Relaxed surfaces of Sc3CuSiS7 (P63)

Miller indices refer to the conventional cell with roughly a = 9.2 Å, c = 5.8 Å. A slab's termination, or an adsorbate's site, needn't be the most stable one. Unless it was free, the lattice is the bulk crystal's, which may come from another functional.

A (10-10) slab (4 Cu, 28 S, 12 Sc and 4 Si atoms), relaxed in r2SCAN:
48
Lattice="5.7929 0 0 0 9.3596 0 0 0 30.6494" pbc="T T F"
S 4.45 1.51 7.484
S 4.514 7.354 7.863
S 1.631 9.246 8.541
Si 5.298 9.263 8.514
Sc 5.579 5.118 8.786
S 3.167 4.608 8.852
Sc 2.987 2.005 9.525
S 0.515 2.868 10.023
Sc 2.889 7.455 10.023
S 4.438 0.081 10.497
S 0.499 6.6 10.542
Cu 3.487 4.652 11.042
Cu 0.748 4.581 11.339
S 1.517 9.123 12.096
S 3.428 2.742 12.174
Sc 0.036 1.947 12.445
S 3.399 6.381 12.411
Sc 5.779 7.033 13.103
S 0.499 4.499 13.485
S 4.572 9.349 13.982
Si 2.441 9.354 13.992
Sc 2.947 4.357 14.159
S 1.512 1.75 14.74
S 1.527 7.803 15.141
S 4.423 6.236 15.509
S 4.409 2.929 15.91
Sc 0.05 0.323 16.49
S 1.676 4.69 16.667
Si 5.337 4.686 16.658
S 3.395 0.181 17.164
Sc 2.883 7.006 17.546
Sc 2.932 2.733 18.205
S 0.502 7.659 18.238
S 0.531 1.938 18.476
S 4.413 4.916 18.554
Cu 3.644 0.099 19.311
Cu 0.591 0.028 19.607
S 3.395 7.44 20.107
S 1.542 4.599 20.152
S 3.412 1.812 20.627
Sc 5.786 6.584 20.626
Sc 0.09 2.675 21.125
S 0.27 0.072 21.797
Sc 2.683 8.921 21.864
Si 2.401 4.777 22.136
S 4.527 4.793 22.108
S 1.618 6.686 22.786
S 1.554 3.17 23.165

A (10-10) slab (4 Cu, 28 S, 12 Sc and 4 Si atoms), relaxed in r2SCAN with the first 24 atoms held:
48
Lattice="5.7929 0 0 0 9.3596 0 0 0 31.1114" pbc="T T F"
S 4.387 1.56 11.734
S 4.387 7.61 12.063
Sc 0.016 4.96 12.619
S 1.648 0 12.854
Si 5.304 0 12.854
S 3.39 4.8 13.394
Sc 2.913 2.276 13.845
Sc 2.913 7.363 14.33
S 0.494 2.868 14.371
S 0.494 6.612 14.579
S 4.387 0.19 14.765
Cu 0.706 4.68 15.556
Cu 3.603 4.68 15.556
S 1.49 9.17 16.347
S 3.39 2.748 16.533
S 3.39 6.492 16.741
Sc 0.016 1.996 16.782
Sc 0.016 7.083 17.266
S 0.494 4.56 17.717
Si 2.407 0 18.258
S 4.545 0 18.258
Sc 2.913 4.4 18.493
S 1.49 1.75 19.048
S 1.49 7.8 19.378
Cu 4.595 9.311 8.109
S 1.233 4.591 8.27
S 3.491 7.445 8.386
S 3.443 1.756 8.504
Sc 5.668 6.763 9.183
S 0.644 9.298 9.297
Sc 5.574 2.408 9.43
Si 2.262 4.696 10.111
S 4.406 4.674 10.202
Sc 2.902 9.145 10.281
S 1.535 6.442 11.103
S 1.475 3.128 11.312
S 4.371 6.231 19.799
S 4.432 2.918 20.009
Sc 0.005 0.215 20.831
S 1.509 4.685 20.909
Si 5.159 4.664 21
Sc 2.678 6.951 21.682
S 3.54 0.062 21.815
Sc 2.772 2.597 21.928
S 0.547 7.604 22.607
S 0.595 1.915 22.725
S 4.129 4.769 22.841
Cu 1.699 0.048 23.002

A (10-11) slab (6 Cu, 42 S, 18 Sc and 6 Si atoms), relaxed in r2SCAN with the first 32 atoms held:
72
Lattice="9.3596 0 0 4.6798 9.9629 0 0 0 29.8818" pbc="T T F"
Sc 9.639 2.672 11.815
S 11.172 7.988 12.163
S 4.68 9.893 12.22
S 7.427 7.818 12.284
S 4.68 3.813 13.006
Cu 9.36 7.147 13.025
Sc 12.043 5.748 13.176
Sc 6.956 5.354 13.458
S 7.8 2.434 13.797
Sc 11.763 9.822 13.825
S 4.56 0.504 13.952
S 1.75 2.166 13.988
S 9.48 5.265 14.109
S 4.87 6.96 14.123
Sc 6.676 9.428 14.107
Si 9.36 2.056 15.194
Cu 9.36 8.831 15.381
Sc 4.4 2.541 15.469
S 13.849 9.931 15.559
S 2.93 4.762 15.694
S 11.292 7.913 15.777
S 6.24 4.494 15.885
S 7.548 7.744 15.898
Si 4.68 5.938 15.98
Sc 9.639 6.041 16.528
S 6.492 1.393 16.876
S 9.36 3.299 16.933
S 2.748 1.224 16.997
Cu 4.68 0.553 17.738
S 4.68 7.181 17.719
Sc 12.043 9.117 17.889
Sc 6.956 8.722 18.171
S 11.416 5.175 7.611
S 7.293 5.041 7.701
Cu 9.379 4.419 8.039
S 12.448 9.137 8.946
Sc 2.345 3.252 9.048
S 6.457 9.049 9.15
S 9.443 2.315 9.163
Sc 7.123 3.107 9.171
S 9.319 7.572 9.317
S 4.735 3.755 9.422
Sc 11.724 6.852 9.494
Sc 6.956 6.663 9.623
Si 4.689 8.843 10.272
Cu 9.385 5.702 10.523
S 4.612 6.727 10.729
S 6.244 1.264 10.985
S 2.889 1.465 10.975
S 11.22 4.634 11.09
Si 4.645 2.625 11.24
S 7.64 4.515 11.163
Sc 9.105 9.291 11.155
S 9.548 8.394 18.428
S 7.921 5.678 18.515
Sc 7.242 3.043 18.748
S 0.186 0.255 18.911
S 11.238 5.194 18.866
S 4.903 3.917 18.99
Sc 1.711 2.391 19.086
Cu 4.592 2.008 19.944
Sc 4.214 6.074 19.868
Si 9.423 5.399 20.048
S 6.592 1.095 20.247
S 12.204 8.069 20.447
S 2.991 0.657 20.486
S 9.13 3.347 20.571
S 6.089 7.617 20.562
Sc 9.771 9.149 20.735
Si 4.664 9.208 20.929
S 9.371 6.743 21.616
S 9.348 0.278 22.602

A (20-21) slab (8 Cu, 56 S, 24 Sc and 8 Si atoms), relaxed in r2SCAN with the first 38 atoms held:
96
Lattice="9.3596 0 0 4.6798 14.1398 0 0 0 27.6156" pbc="T T F"
S 4.56 4.117 11.631
Sc 7.083 3.467 11.727
Si 4.68 9.917 11.732
Cu 4.68 0.679 11.864
S 2.93 8.712 11.854
Sc 1.996 3.189 12.124
S 6.24 8.523 12.124
Sc 9.639 10.196 12.214
Si 9.36 5.995 12.285
Sc 4.4 6.543 12.382
Sc 12.043 13.55 12.473
Sc 6.956 13.272 12.87
S 9.55 0.868 12.961
S 4.68 11.668 12.957
S 9.17 4.148 13.325
Cu 4.68 3.052 13.524
S 9.36 7.746 13.51
S 9.48 13.405 13.513
S 6.492 5.931 14.092
S 6.612 2.318 14.203
S 7.8 10.632 14.163
S 2.748 5.811 14.262
S 2.868 2.199 14.373
S 11.109 10.443 14.432
Sc 7.083 8.214 15.047
S 4.56 8.864 14.952
Si 9.36 0.524 15.052
Cu 4.68 5.425 15.184
S 12.29 13.459 15.175
Sc 11.356 7.936 15.445
S 6.24 13.27 15.445
Sc 4.96 0.803 15.535
Si 9.36 10.741 15.606
Sc 4.4 11.29 15.703
Sc 7.363 4.157 15.793
Sc 2.276 3.879 16.191
S 9.36 2.275 16.278
S 9.55 5.614 16.282
S 7.845 0.856 7.393
S 10.687 7.079 7.648
S 7.36 10.429 7.603
S 11.501 10.737 7.557
S 1.933 0.824 7.715
S 8.597 6.905 7.657
S 9.317 13.525 8.223
Cu 9.453 10.275 8.268
S 2.803 3.959 8.508
Si 9.427 1.066 8.719
S 6.072 3.563 8.72
Sc 11.777 12.95 8.688
Sc 6.914 12.55 8.813
Sc 4.102 1.684 9.051
Sc 9.806 5.238 9.095
Si 4.545 4.82 9.239
Sc 11.848 8.979 9.231
Sc 7.106 8.728 9.398
S 4.692 6.896 9.463
S 4.867 10.197 9.635
S 4.674 13.443 9.93
S 9.337 2.844 10.041
S 9.478 8.878 10.14
Cu 9.394 12.509 10.179
S 6.545 1.127 10.826
S 7.84 5.835 10.811
S 2.718 1.039 11.031
S 11.287 11.712 10.962
S 7.621 11.596 11.085
S 11.16 5.721 11.188
S 9.297 8.944 16.721
S 4.864 4.003 16.787
S 9.291 12.524 16.779
Cu 4.65 7.81 16.855
S 3.209 1.429 17.403
S 6.663 7.132 17.422
S 2.855 6.767 17.562
S 6.444 10.739 17.721
S 12.331 10.827 17.895
S 6.449 0.895 18.072
Sc 7.037 13.235 18.093
Si 9.342 5.309 18.405
Sc 8.785 2.038 18.683
S 7.491 4.265 18.676
Sc 4.993 5.611 18.735
Cu 13.447 12.479 18.684
S 1.38 3.79 18.849
Sc 7.855 8.96 18.826
Cu 4.877 9.663 18.847
Sc 10.516 12.379 18.986
Si 4.612 1.556 19.066
Sc 11.544 8.592 19.188
S 5.158 14.121 19.509
S 9.438 7.022 19.664
S 9.669 10.265 20.03
S 4.623 3.332 20.141
S 8.752 13.881 20.101
S 4.378 7.989 20.2

A (20-21) slab (8 Cu, 56 S, 24 Sc and 8 Si atoms), relaxed in r2SCAN with the first 38 atoms held:
96
Lattice="9.3596 0 0 4.6798 14.1398 0 0 0 27.6156" pbc="T T F"
S 4.56 4.117 11.631
Sc 7.083 3.467 11.727
Si 4.68 9.917 11.732
Cu 4.68 0.679 11.864
S 2.93 8.712 11.854
Sc 1.996 3.189 12.124
S 6.24 8.523 12.124
Sc 9.639 10.196 12.214
Si 9.36 5.995 12.285
Sc 4.4 6.543 12.382
Sc 12.043 13.55 12.473
Sc 6.956 13.272 12.87
S 9.55 0.868 12.961
S 4.68 11.668 12.957
S 9.17 4.148 13.325
Cu 4.68 3.052 13.524
S 9.36 7.746 13.51
S 9.48 13.405 13.513
S 6.492 5.931 14.092
S 6.612 2.318 14.203
S 7.8 10.632 14.163
S 2.748 5.811 14.262
S 2.868 2.199 14.373
S 11.109 10.443 14.432
Sc 7.083 8.214 15.047
S 4.56 8.864 14.952
Si 9.36 0.524 15.052
Cu 4.68 5.425 15.184
S 12.29 13.459 15.175
Sc 11.356 7.936 15.445
S 6.24 13.27 15.445
Sc 4.96 0.803 15.535
Si 9.36 10.741 15.606
Sc 4.4 11.29 15.703
Sc 7.363 4.157 15.793
Sc 2.276 3.879 16.191
S 9.36 2.275 16.278
S 9.55 5.614 16.282
S 7.844 0.859 7.395
S 10.686 7.083 7.648
S 7.358 10.433 7.602
S 11.498 10.741 7.558
S 1.932 0.827 7.716
S 8.596 6.905 7.656
S 9.316 13.527 8.226
Cu 9.45 10.275 8.27
S 2.805 3.964 8.507
Si 9.426 1.068 8.721
S 6.075 3.562 8.729
Sc 11.776 12.954 8.69
Sc 6.913 12.552 8.814
Sc 4.098 1.687 9.051
Sc 9.808 5.239 9.094
Si 4.546 4.821 9.245
Sc 11.847 8.982 9.231
Sc 7.105 8.728 9.394
S 4.694 6.898 9.465
S 4.866 10.201 9.636
S 4.673 13.444 9.933
S 9.339 2.845 10.043
S 9.478 8.878 10.141
Cu 9.394 12.507 10.179
S 6.547 1.124 10.829
S 7.841 5.836 10.812
S 2.718 1.037 11.033
S 11.286 11.712 10.965
S 7.62 11.597 11.086
S 11.161 5.721 11.189
S 9.269 8.946 16.716
S 4.858 4.01 16.796
S 9.301 12.519 16.787
Cu 4.659 7.803 16.852
S 3.23 1.433 17.425
S 6.661 7.156 17.458
S 2.854 6.789 17.568
S 6.395 10.784 17.81
S 12.311 10.736 17.871
S 6.487 0.874 18.115
Sc 7.081 13.266 18.125
Si 9.344 5.308 18.403
Cu 4.398 12.172 18.642
Sc 8.822 2.049 18.687
S 7.497 4.26 18.675
Sc 5.007 5.604 18.745
S 1.4 3.805 18.856
Sc 7.888 8.97 18.855
Cu 4.928 9.573 18.942
Sc 10.606 12.39 18.932
Si 4.642 1.542 19.086
Sc 11.546 8.562 19.237
S 5.096 14.044 19.44
S 9.436 7.019 19.678
S 9.711 10.304 20.018
S 8.791 13.841 20.095
S 4.645 3.308 20.166
S 4.361 7.922 20.267

A (11-21) slab (6 Cu, 42 S, 18 Sc and 6 Si atoms), relaxed in r2SCAN with the first 33 atoms held:
72
Lattice="11.0073 0 0 -0.9306 10.9679 0 0 0 28.0495" pbc="T T F"
S 3.064 8.498 11.858
Sc 2.646 1.068 12.026
Si 5.84 2.363 11.976
Sc 0.429 8.107 12.076
Sc 7.868 6.035 12.343
S 6.341 8.345 12.276
S 8.694 0.677 12.687
Cu 9.518 10.36 12.727
S 5.196 0.493 12.761
S 0.751 2.569 13.004
S 6.965 3.587 13.319
S 4.229 5.772 13.367
S 9.894 5.12 13.826
Si 3.385 7.678 13.796
S 9.508 8.598 14.003
Sc 1.889 4.584 14.064
Sc 9.328 2.513 14.331
S 1.566 10.49 14.32
S 1.415 7.189 14.433
Sc 7.111 9.552 14.381
Cu 0.966 1.051 14.547
S 3.919 2.822 14.731
S 7.08 6.537 14.892
S 4.51 8.902 15.139
S 7.043 0.848 15.499
Si 8.889 5.681 15.616
Sc 4.408 0.457 15.716
Sc 5.695 4.386 15.666
S 10.32 0.696 15.917
Sc -0.09 9.354 15.983
S 0.735 3.995 16.327
Cu 2.49 2.71 16.367
S 8.245 3.811 16.401
S 8.273 7.585 7.446
S 0.032 5.324 8.056
Cu 6.506 7.419 8.817
Sc 8.735 5.655 8.886
Sc 9.685 8.98 8.861
S 4.611 8.487 9.154
S 7.857 10.459 9.299
S 0.989 2.314 9.619
Si 0.414 4.338 9.874
S 6.938 1.779 10.21
S 6.512 5.55 10.163
Sc 9.705 1.504 10.613
S 9.493 7.327 10.684
S 9.446 4.05 10.752
Sc 4.269 6.557 10.784
Sc 5.483 10.238 10.768
Cu 7.946 8.921 10.92
S 0.062 10.289 10.887
S 1.58 5.665 11.144
S 4.001 3.076 11.195
S 9.965 6.933 16.93
S 7.158 9.044 17.015
S 4.002 5.871 17.139
S 2.445 0.648 17.222
S 2.062 8.525 17.395
Si 7.528 0.103 17.501
Sc 4.701 8.221 17.479
Sc 1.33 6.087 17.748
S 5.234 2.844 17.821
Sc 0.215 1.377 18.195
Cu 3.403 4.064 18.328
S 4.64 10.591 18.305
S -0.772 9.771 18.598
S 8.686 1.231 18.796
Sc 3.704 1.393 19.178
Si 1.088 8.976 19.331
S 1.836 3.015 19.554
S 0.927 6.986 20.014
S 2.103 10.307 20.559
